Relaxed structures from a DFT study of In on Ga's site at the threading edge (a-type) dislocation in GaN (P63mc)

They can include metastable forms and reference structures, such as a clean host or a free molecule. Learned potentials proposed many of the starting structures, and made any amorphous part.

The defect in the dipole's cell (Ga339InN340, charge -2), relaxed in r2SCAN:
680
Lattice="27.1054 0 -0.0001 1.511 27.6512 -0.0001 0 0 10.3674" pbc="T T T"
Ga 17.973 9.803 0.004
Ga 21.074 9.771 0.004
Ga 14.909 9.939 0.003
Ga 24.165 9.85 0.004
Ga 27.194 10.047 0.003
Ga 11.894 10.126 0.003
Ga 19.517 12.54 0.006
Ga 22.579 12.564 0.006
Ga 16.494 12.688 0.004
Ga 25.587 12.767 0.004
Ga 13.499 12.891 0.003
Ga 1.442 13.057 0.003
Ga 10.525 13.12 0.003
Ga 4.45 13.264 0.003
Ga 7.513 13.283 0.003
Ga 21.038 15.253 0.003
Ga 18.049 15.416 0.003
Ga 24.017 15.468 0.003
Ga 15.074 15.656 0.003
Ga 26.978 15.768 0.003
Ga 12.077 15.858 0.005
Ga 2.893 15.972 0.005
Ga 9.044 16.011 0.006
Ga 5.967 16.053 0.005
Ga 19.646 18.081 -0.001
Ga 22.415 18.113 0.001
Ga 16.724 18.406 0.006
Ga 25.327 18.478 0.005
Ga 13.695 18.599 0.005
Ga 1.269 18.682 0.005
Ga 10.619 18.743 0.005
Ga 4.375 18.794 0.004
Ga 7.504 18.813 0.004
Ga 23.218 21.134 0
Ga 15.561 21.279 0.001
Ga 12.331 21.444 -0.001
Ga 2.655 21.487 -0.001
Ga 9.113 21.54 0
Ga 5.89 21.556 0
Ga 24.569 23.918 -0.001
N 17.976 9.813 1.948
N 21.077 9.779 1.948
N 24.17 9.86 1.947
N 14.905 9.951 1.949
N 11.876 10.143 1.948
N 27.21 10.059 1.946
N 3.034 10.379 1.927
N 8.941 10.417 1.927
N 5.987 10.65 1.904
N 19.524 12.556 1.94
N 22.573 12.579 1.94
N 16.5 12.697 1.945
N 25.58 12.778 1.943
N 13.505 12.908 1.948
N 1.435 13.068 1.941
N 10.53 13.132 1.942
N 4.436 13.292 1.934
N 7.524 13.312 1.934
N 21.038 15.282 1.923
N 18.042 15.415 1.935
N 24.019 15.473 1.935
N 15.075 15.668 1.946
N 26.973 15.781 1.944
N 12.082 15.872 1.947
N 2.885 15.987 1.943
N 9.054 16.027 1.944
N 5.967 16.065 1.944
N 19.574 18.073 1.911
N 22.482 18.13 1.914
N 16.675 18.407 1.943
N 25.365 18.493 1.94
N 13.674 18.61 1.947
N 1.285 18.691 1.945
N 4.381 18.797 1.948
N 7.506 18.816 1.949
N 10.616 18.75 1.948
N 18.532 21.03 1.88
N 23.471 21.17 1.932
N 26.585 21.337 1.948
N 21.214 23.709 1.931
N 17.391 23.929 1.926
N 19.526 1.531 1.96
N 16.194 1.586 1.961
N 22.872 1.589 1.96
N 26.259 1.734 1.96
N 12.812 1.753 1.96
N 2.563 1.914 1.963
N 9.42 1.927 1.963
N 5.995 2.089 1.97
N 17.883 4.279 1.957
N 21.167 4.268 1.958
N 24.478 4.345 1.958
N 14.588 4.372 1.959
N 0.732 4.502 1.96
N 11.243 4.539 1.961
N 4.167 4.712 1.969
N 7.821 4.729 1.97
N 19.525 7.01 1.954
N 22.734 7.034 1.954
N 16.324 7.074 1.955
N 13.121 7.213 1.956
N 25.957 7.151 1.955
N 2.093 7.367 1.953
N 9.893 7.415 1.953
N 5.21 7.799 1.953
N 6.778 7.808 1.954
N 15.467 21.288 1.952
N 12.301 21.441 1.952
N 2.68 21.479 1.952
N 5.896 21.547 1.953
N 9.107 21.532 1.953
N 24.604 23.909 1.963
N 14.104 24.062 1.958
N 27.972 24.082 1.957
N 4.203 24.222 1.957
N 10.796 24.209 1.958
N 7.504 24.266 1.958
N 19.356 26.444 1.97
N 22.751 26.492 1.964
N 26.159 26.646 1.96
N 15.92 26.656 1.961
N 2.45 26.817 1.959
N 12.546 26.816 1.96
N 5.832 26.968 1.962
N 9.177 26.968 1.962
Ga 19.895 19.896 2.491
Ga 22.129 19.966 2.495
Ga 17.853 0.665 2.586
Ga 21.21 0.69 2.588
Ga 14.465 0.836 2.589
Ga 24.596 0.831 2.589
Ga 0.894 1.004 2.59
Ga 11.081 1.005 2.589
Ga 4.31 1.173 2.587
Ga 7.679 1.174 2.587
Ga 16.219 3.433 2.589
Ga 19.522 3.378 2.589
Ga 22.838 3.43 2.589
Ga 12.879 3.59 2.589
Ga 26.19 3.569 2.589
Ga 2.485 3.752 2.593
Ga 9.499 3.768 2.593
Ga 5.996 3.967 2.594
Ga 17.909 6.118 2.592
Ga 21.136 6.105 2.592
Ga 14.686 6.212 2.591
Ga 24.377 6.179 2.591
Ga 0.531 6.333 2.591
Ga 11.449 6.375 2.59
Ga 3.818 6.529 2.592
Ga 8.176 6.549 2.593
Ga 19.519 8.845 2.596
Ga 16.401 8.911 2.597
Ga 22.65 8.867 2.596
Ga 25.758 8.982 2.598
Ga 13.322 9.052 2.597
Ga 1.699 9.187 2.598
Ga 10.29 9.242 2.598
Ga 4.609 9.551 2.593
Ga 7.377 9.566 2.592
Ga 17.977 11.643 2.597
Ga 21.057 11.605 2.597
Ga 24.131 11.689 2.597
Ga 14.942 11.791 2.597
Ga 27.15 11.897 2.596
Ga 11.942 11.991 2.595
Ga 3.006 12.196 2.596
Ga 8.97 12.236 2.596
Ga 5.986 12.404 2.596
Ga 19.51 14.371 2.594
Ga 22.576 14.394 2.595
Ga 16.493 14.529 2.595
Ga 25.58 14.608 2.594
Ga 13.517 14.755 2.595
Ga 1.436 14.898 2.596
Ga 10.525 14.963 2.596
Ga 4.444 15.096 2.598
Ga 7.504 15.116 2.598
Ga 21.042 17.078 2.58
Ga 18.05 17.233 2.589
Ga 24.011 17.294 2.589
Ga 15.115 17.514 2.594
Ga 26.936 17.618 2.595
Ga 12.106 17.711 2.595
Ga 2.86 17.811 2.596
Ga 5.949 17.888 2.596
Ga 9.047 17.852 2.596
Ga 16.946 20.23 2.589
Ga 25.084 20.312 2.587
Ga 13.84 20.446 2.588
Ga 1.119 20.517 2.588
Ga 4.307 20.627 2.59
Ga 7.5 20.648 2.591
Ga 10.682 20.584 2.59
In 19.237 22.94 2.552
Ga 22.968 22.952 2.589
Ga 15.723 23.12 2.583
Ga 26.34 23.159 2.584
Ga 2.57 23.312 2.586
Ga 12.416 23.277 2.586
Ga 5.865 23.384 2.588
Ga 9.138 23.371 2.588
Ga 21.086 25.578 2.585
Ga 17.57 25.732 2.585
Ga 24.496 25.742 2.587
Ga 14.195 25.898 2.586
Ga 27.896 25.916 2.587
Ga 4.171 26.064 2.587
Ga 7.505 26.113 2.587
Ga 10.832 26.053 2.587
N 19.522 3.397 4.55
N 22.833 3.449 4.55
N 16.22 3.453 4.55
N 26.18 3.589 4.55
N 17.913 6.127 4.545
N 21.129 6.115 4.545
N 14.711 6.216 4.544
N 24.35 6.187 4.544
N 0.448 6.328 4.54
N 11.534 6.365 4.541
N 3.561 6.494 4.521
N 8.438 6.513 4.522
N 19.516 8.842 4.54
N 16.403 8.904 4.54
N 22.644 8.864 4.54
N 13.34 9.04 4.539
N 25.741 8.973 4.538
N 1.661 9.171 4.534
N 10.332 9.223 4.535
N 4.538 9.541 4.505
N 7.452 9.555 4.505
N 17.967 11.628 4.536
N 21.056 11.593 4.536
N 24.14 11.674 4.535
N 14.936 11.778 4.538
N 27.156 11.884 4.536
N 11.939 11.974 4.539
N 3.002 12.193 4.527
N 8.976 12.232 4.528
N 5.987 12.37 4.516
N 19.498 14.344 4.526
N 22.588 14.368 4.526
N 16.49 14.519 4.534
N 25.588 14.597 4.533
N 13.512 14.738 4.54
N 1.443 14.887 4.535
N 10.518 14.952 4.537
N 4.451 15.079 4.532
N 7.497 15.099 4.533
N 21.038 17.008 4.497
N 18.079 17.235 4.519
N 23.989 17.288 4.518
N 15.139 17.505 4.539
N 26.921 17.606 4.537
N 12.113 17.699 4.541
N 2.855 17.801 4.539
N 9.044 17.841 4.54
N 5.946 17.879 4.54
N 20.236 19.849 4.545
N 21.806 19.868 4.543
N 17.124 20.239 4.55
N 24.939 20.298 4.543
N 13.894 20.439 4.547
N 28.181 20.514 4.546
N 4.294 20.627 4.546
N 7.499 20.647 4.546
N 10.696 20.581 4.547
N 2.562 23.324 4.55
N 5.863 23.394 4.549
N 9.14 23.379 4.55
N 17.849 0.695 4.553
N 21.205 0.705 4.555
N 14.47 0.851 4.553
N 24.592 0.856 4.552
N 0.89 1.031 4.553
N 11.085 1.027 4.553
N 4.313 1.204 4.558
N 7.676 1.203 4.558
N 12.89 3.604 4.55
N 2.469 3.768 4.557
N 9.515 3.78 4.557
N 5.996 4.03 4.57
N 22.883 22.957 4.565
N 15.774 23.121 4.558
N 26.313 23.165 4.553
N 12.43 23.284 4.551
N 21.047 25.579 4.564
N 17.6 25.734 4.556
N 24.482 25.757 4.554
N 14.203 25.914 4.552
N 27.891 25.938 4.552
N 4.173 26.088 4.553
N 7.505 26.13 4.552
N 10.831 26.072 4.553
N 19.221 22.94 4.708
Ga 4.884 7.713 5.088
Ga 7.11 7.726 5.088
Ga 19.524 1.55 5.178
Ga 16.191 1.607 5.178
Ga 22.868 1.606 5.18
Ga 12.818 1.767 5.18
Ga 26.253 1.756 5.18
Ga 2.558 1.935 5.179
Ga 9.426 1.944 5.179
Ga 5.996 2.122 5.177
Ga 17.883 4.288 5.18
Ga 21.164 4.278 5.18
Ga 14.594 4.38 5.178
Ga 24.469 4.355 5.179
Ga 0.713 4.509 5.176
Ga 11.263 4.541 5.175
Ga 4.122 4.732 5.181
Ga 7.867 4.747 5.182
Ga 19.523 7.01 5.183
Ga 22.721 7.034 5.182
Ga 16.334 7.071 5.182
Ga 25.912 7.147 5.18
Ga 13.167 7.205 5.179
Ga 1.946 7.353 5.181
Ga 10.042 7.397 5.18
Ga 17.973 9.803 5.187
Ga 21.074 9.771 5.188
Ga 14.91 9.939 5.187
Ga 24.165 9.85 5.188
Ga 27.194 10.047 5.187
Ga 11.894 10.126 5.186
Ga 3.011 10.375 5.182
Ga 8.968 10.412 5.182
Ga 5.989 10.572 5.171
Ga 19.517 12.54 5.189
Ga 22.579 12.564 5.19
Ga 16.494 12.688 5.188
Ga 25.586 12.767 5.187
Ga 13.499 12.891 5.187
Ga 1.442 13.058 5.186
Ga 10.525 13.12 5.187
Ga 4.45 13.264 5.187
Ga 7.513 13.283 5.187
Ga 21.037 15.254 5.188
Ga 18.049 15.417 5.187
Ga 24.016 15.469 5.187
Ga 15.075 15.658 5.187
Ga 26.978 15.768 5.187
Ga 12.077 15.858 5.189
Ga 2.893 15.972 5.189
Ga 9.044 16.011 5.19
Ga 5.967 16.053 5.189
Ga 19.643 18.086 5.183
Ga 22.412 18.115 5.182
Ga 16.727 18.409 5.189
Ga 25.326 18.478 5.19
Ga 13.696 18.6 5.189
Ga 1.269 18.683 5.189
Ga 10.62 18.743 5.189
Ga 4.375 18.794 5.188
Ga 7.504 18.813 5.188
Ga 18.845 21.101 5.218
Ga 23.214 21.137 5.181
Ga 15.567 21.282 5.18
Ga 26.502 21.333 5.181
Ga 12.333 21.444 5.183
Ga 2.655 21.487 5.183
Ga 9.114 21.54 5.184
Ga 5.89 21.556 5.184
Ga 21.054 23.706 5.227
Ga 17.519 23.897 5.214
Ga 24.561 23.917 5.186
Ga 14.137 24.074 5.181
Ga 27.956 24.101 5.181
Ga 4.199 24.243 5.181
Ga 10.804 24.225 5.181
Ga 7.505 24.284 5.181
Ga 19.35 26.486 5.175
Ga 22.733 26.499 5.18
Ga 15.937 26.66 5.18
Ga 26.15 26.669 5.182
Ga 2.447 26.843 5.18
Ga 12.551 26.837 5.18
Ga 5.836 26.994 5.179
Ga 9.175 26.992 5.179
N 19.525 1.531 7.144
N 16.194 1.586 7.145
N 22.866 1.581 7.145
N 12.816 1.747 7.144
N 26.256 1.732 7.144
N 2.562 1.913 7.146
N 9.422 1.925 7.147
N 17.883 4.279 7.141
N 21.167 4.267 7.141
N 24.476 4.342 7.142
N 14.588 4.372 7.142
N 0.731 4.501 7.144
N 11.244 4.537 7.145
N 19.525 7.01 7.138
N 22.734 7.034 7.138
N 16.324 7.074 7.138
N 13.122 7.213 7.139
N 25.956 7.15 7.138
N 2.092 7.367 7.136
N 9.893 7.415 7.137
N 5.21 7.799 7.137
N 6.779 7.808 7.138
N 17.976 9.814 7.132
N 21.077 9.779 7.131
N 24.17 9.861 7.131
N 14.905 9.952 7.133
N 11.877 10.143 7.131
N 27.21 10.058 7.129
N 3.034 10.378 7.111
N 8.942 10.417 7.111
N 5.987 10.65 7.088
N 19.524 12.557 7.124
N 22.572 12.581 7.124
N 16.501 12.7 7.129
N 25.58 12.777 7.126
N 13.506 12.91 7.131
N 1.435 13.068 7.125
N 10.53 13.132 7.126
N 4.437 13.292 7.118
N 7.525 13.312 7.118
N 21.035 15.288 7.108
N 18.043 15.421 7.119
N 24.02 15.472 7.118
N 15.078 15.675 7.13
N 26.972 15.781 7.128
N 12.083 15.874 7.13
N 2.885 15.988 7.127
N 9.055 16.027 7.128
N 5.968 16.065 7.128
N 19.569 18.096 7.096
N 22.484 18.124 7.094
N 16.684 18.425 7.124
N 25.364 18.493 7.125
N 13.678 18.612 7.131
N 1.285 18.691 7.129
N 4.381 18.797 7.131
N 7.507 18.816 7.132
N 10.618 18.751 7.132
N 18.576 21.135 7.145
N 23.469 21.167 7.11
N 15.478 21.29 7.129
N 26.583 21.337 7.131
N 12.307 21.441 7.136
N 2.68 21.479 7.135
N 5.897 21.547 7.137
N 9.109 21.532 7.137
N 24.578 23.902 7.148
N 14.124 24.059 7.141
N 27.966 24.08 7.141
N 4.201 24.221 7.141
N 10.802 24.207 7.142
N 7.505 24.266 7.142
N 19.352 26.457 7.146
N 22.729 26.467 7.149
N 15.934 26.637 7.144
N 26.152 26.641 7.145
N 2.448 26.815 7.143
N 12.551 26.813 7.144
N 5.832 26.967 7.146
N 9.179 26.967 7.146
N 5.995 2.089 7.153
N 4.166 4.711 7.152
N 7.821 4.729 7.154
N 21.056 23.642 7.194
N 17.496 23.882 7.175
Ga 19.912 19.921 7.688
Ga 22.138 19.955 7.676
Ga 17.853 0.668 7.771
Ga 21.201 0.676 7.77
Ga 14.47 0.826 7.771
Ga 24.593 0.827 7.772
Ga 0.893 1.002 7.773
Ga 11.083 1.002 7.773
Ga 4.31 1.172 7.771
Ga 7.68 1.173 7.77
Ga 16.218 3.433 7.772
Ga 19.522 3.377 7.773
Ga 22.835 3.425 7.772
Ga 12.881 3.586 7.773
Ga 26.189 3.567 7.773
Ga 2.485 3.752 7.777
Ga 9.499 3.767 7.776
Ga 5.996 3.967 7.778
Ga 17.909 6.118 7.776
Ga 21.136 6.105 7.775
Ga 14.686 6.212 7.775
Ga 24.376 6.177 7.775
Ga 0.53 6.333 7.774
Ga 11.449 6.374 7.774
Ga 3.817 6.529 7.776
Ga 8.176 6.549 7.776
Ga 19.519 8.845 7.78
Ga 16.401 8.911 7.78
Ga 22.65 8.867 7.78
Ga 25.757 8.981 7.781
Ga 13.323 9.052 7.78
Ga 1.699 9.187 7.782
Ga 10.291 9.242 7.782
Ga 4.609 9.551 7.776
Ga 7.377 9.566 7.776
Ga 17.978 11.644 7.781
Ga 21.056 11.605 7.78
Ga 24.131 11.69 7.781
Ga 14.943 11.793 7.78
Ga 27.15 11.897 7.779
Ga 11.943 11.992 7.779
Ga 3.006 12.196 7.779
Ga 8.971 12.236 7.779
Ga 5.986 12.404 7.78
Ga 19.51 14.373 7.778
Ga 22.574 14.396 7.778
Ga 16.495 14.532 7.778
Ga 25.58 14.607 7.778
Ga 13.519 14.758 7.778
Ga 1.436 14.898 7.779
Ga 10.526 14.964 7.78
Ga 4.444 15.096 7.782
Ga 7.504 15.116 7.782
Ga 21.036 17.086 7.761
Ga 18.052 17.241 7.773
Ga 24.011 17.291 7.773
Ga 15.123 17.523 7.777
Ga 26.936 17.618 7.778
Ga 12.109 17.713 7.778
Ga 2.86 17.812 7.78
Ga 5.95 17.888 7.78
Ga 9.048 17.852 7.779
Ga 16.963 20.25 7.771
Ga 25.083 20.312 7.771
Ga 13.849 20.448 7.771
Ga 28.224 20.518 7.771
Ga 4.307 20.627 7.774
Ga 7.501 20.648 7.775
Ga 10.686 20.585 7.774
Ga 19.155 22.912 7.786
Ga 22.929 22.935 7.769
Ga 15.745 23.113 7.767
Ga 26.329 23.158 7.766
Ga 2.567 23.312 7.77
Ga 12.425 23.277 7.769
Ga 5.865 23.384 7.772
Ga 9.141 23.371 7.771
Ga 21.043 25.555 7.769
Ga 17.596 25.724 7.772
Ga 24.484 25.735 7.771
Ga 14.202 25.894 7.771
Ga 27.893 25.914 7.771
Ga 4.171 26.064 7.771
Ga 7.506 26.112 7.771
Ga 10.834 26.052 7.771
N 17.85 0.695 9.739
N 21.206 0.708 9.736
N 14.469 0.854 9.734
N 24.593 0.857 9.735
N 0.89 1.031 9.737
N 11.085 1.027 9.737
N 4.313 1.204 9.741
N 7.676 1.203 9.741
N 19.522 3.398 9.734
N 22.833 3.45 9.733
N 16.22 3.453 9.734
N 12.89 3.604 9.733
N 26.18 3.59 9.733
N 2.469 3.769 9.741
N 9.515 3.781 9.741
N 17.913 6.127 9.729
N 21.129 6.116 9.729
N 14.711 6.216 9.727
N 24.351 6.187 9.727
N 0.448 6.328 9.724
N 11.534 6.366 9.724
N 3.561 6.494 9.705
N 8.438 6.513 9.706
N 19.516 8.842 9.724
N 16.403 8.904 9.724
N 22.644 8.864 9.723
N 13.34 9.04 9.722
N 25.742 8.973 9.721
N 1.661 9.171 9.717
N 10.332 9.223 9.718
N 4.538 9.541 9.688
N 7.452 9.555 9.688
N 17.967 11.628 9.72
N 21.056 11.593 9.719
N 24.14 11.674 9.719
N 14.936 11.778 9.722
N 27.156 11.883 9.72
N 11.939 11.973 9.723
N 3.002 12.193 9.711
N 8.976 12.231 9.712
N 5.987 12.37 9.7
N 19.498 14.344 9.709
N 22.589 14.367 9.709
N 16.49 14.519 9.717
N 25.589 14.596 9.716
N 13.511 14.738 9.723
N 1.443 14.887 9.718
N 10.518 14.951 9.72
N 4.451 15.079 9.716
N 7.497 15.099 9.716
N 21.041 17.006 9.678
N 18.079 17.235 9.702
N 23.99 17.286 9.702
N 15.138 17.503 9.722
N 26.922 17.606 9.72
N 12.112 17.698 9.725
N 2.856 17.801 9.723
N 9.044 17.84 9.724
N 5.946 17.879 9.723
N 20.245 19.839 9.726
N 21.815 19.865 9.728
N 17.103 20.23 9.718
N 24.941 20.298 9.728
N 13.89 20.438 9.731
N 28.182 20.514 9.73
N 4.294 20.627 9.729
N 7.499 20.647 9.729
N 10.694 20.58 9.73
N 22.898 22.951 9.733
N 15.756 23.114 9.73
N 26.315 23.165 9.734
N 2.562 23.324 9.733
N 12.427 23.284 9.733
N 5.863 23.394 9.733
N 9.139 23.379 9.733
N 21.047 25.595 9.74
N 17.6 25.749 9.734
N 24.482 25.758 9.738
N 14.203 25.915 9.736
N 27.891 25.938 9.735
N 4.173 26.088 9.736
N 7.505 26.13 9.735
N 10.831 26.073 9.736
N 5.996 4.03 9.753
N 19.206 22.933 9.774
Ga 4.884 7.713 10.272
Ga 7.11 7.726 10.272
Ga 18.825 21.085 10.342
Ga 21.093 23.717 10.337
Ga 17.49 23.904 10.349
Ga 16.19 1.608 10.362
Ga 19.524 1.551 10.362
Ga 22.869 1.608 10.362
Ga 12.818 1.768 10.363
Ga 26.254 1.757 10.363
Ga 2.558 1.936 10.363
Ga 9.426 1.945 10.363
Ga 5.996 2.122 10.36
Ga 17.883 4.288 10.363
Ga 21.164 4.278 10.363
Ga 14.593 4.38 10.361
Ga 24.469 4.356 10.362
Ga 0.713 4.509 10.359
Ga 11.263 4.542 10.359
Ga 4.122 4.732 10.365
Ga 7.867 4.748 10.365
Ga 19.523 7.01 10.366
Ga 22.721 7.034 10.366
Ga 16.334 7.071 10.365
Ga 25.912 7.147 10.364
Ga 13.167 7.205 10.363
Ga 1.946 7.353 10.364
Ga 10.042 7.398 10.364
Ga 3.011 10.375 10.366
Ga 8.968 10.412 10.366
Ga 5.989 10.572 10.355
Ga 26.504 21.333 10.365
Ga 14.13 24.074 10.365
Ga 27.958 24.102 10.364
Ga 4.2 24.243 10.364
Ga 10.802 24.226 10.364
Ga 7.505 24.284 10.365
Ga 19.349 26.487 10.364
Ga 22.737 26.506 10.361
Ga 15.935 26.665 10.365
Ga 26.151 26.67 10.364
Ga 2.448 26.844 10.364
Ga 12.55 26.837 10.364
Ga 5.836 26.994 10.363
Ga 9.175 26.992 10.363
